Relaxed crystal structures

LaMoO4 (P4/nmm), relaxed in r2SCAN+U:
{"group": "P4/nmm", "origin": 2, "cell": {"a": 3.898, "c": 11.616}, "sites": [["La", "2c", 0.25, 0.25, 0.1135], ["Mo", "2c", 0.25, 0.25, 0.6757], ["O", "2a", 0.75, 0.25, 0], ["O", "4f", 0.75, 0.25, 0.268], ["O", "2c", 0.25, 0.25, 0.5336]]}

Mo2O3 (R-3c), relaxed in r2SCAN+U:
{"group": "R-3c", "cell": {"a": 5.144, "c": 46.573}, "sites": [["Mo", "12c", 0, 0, 0.222], ["Mo", "12c", 0, 0, 0.1628], ["Mo", "12c", 0, 0, 0.0557], ["O", "18e", 0.3313, 0, 0.25], ["O", "36f", 0.6747, -0.0082, 0.1941]]}

Mo2O3 (R-3c), relaxed in r2SCAN+U:
{"group": "R-3c", "cell": {"a": 5.109, "c": 78.376}, "sites": [["Mo", "12c", 0, 0, 0.2332], ["Mo", "12c", 0, 0, 0.1997], ["Mo", "12c", 0, 0, 0.1645], ["Mo", "12c", 0, 0, 0.1], ["Mo", "12c", 0, 0, 0.0334], ["O", "18e", 0.3277, 0, 0.25], ["O", "36f", 0.6706, 0.0017, 0.2165], ["O", "36f", 0.0084, 0.3265, 0.1831]]}
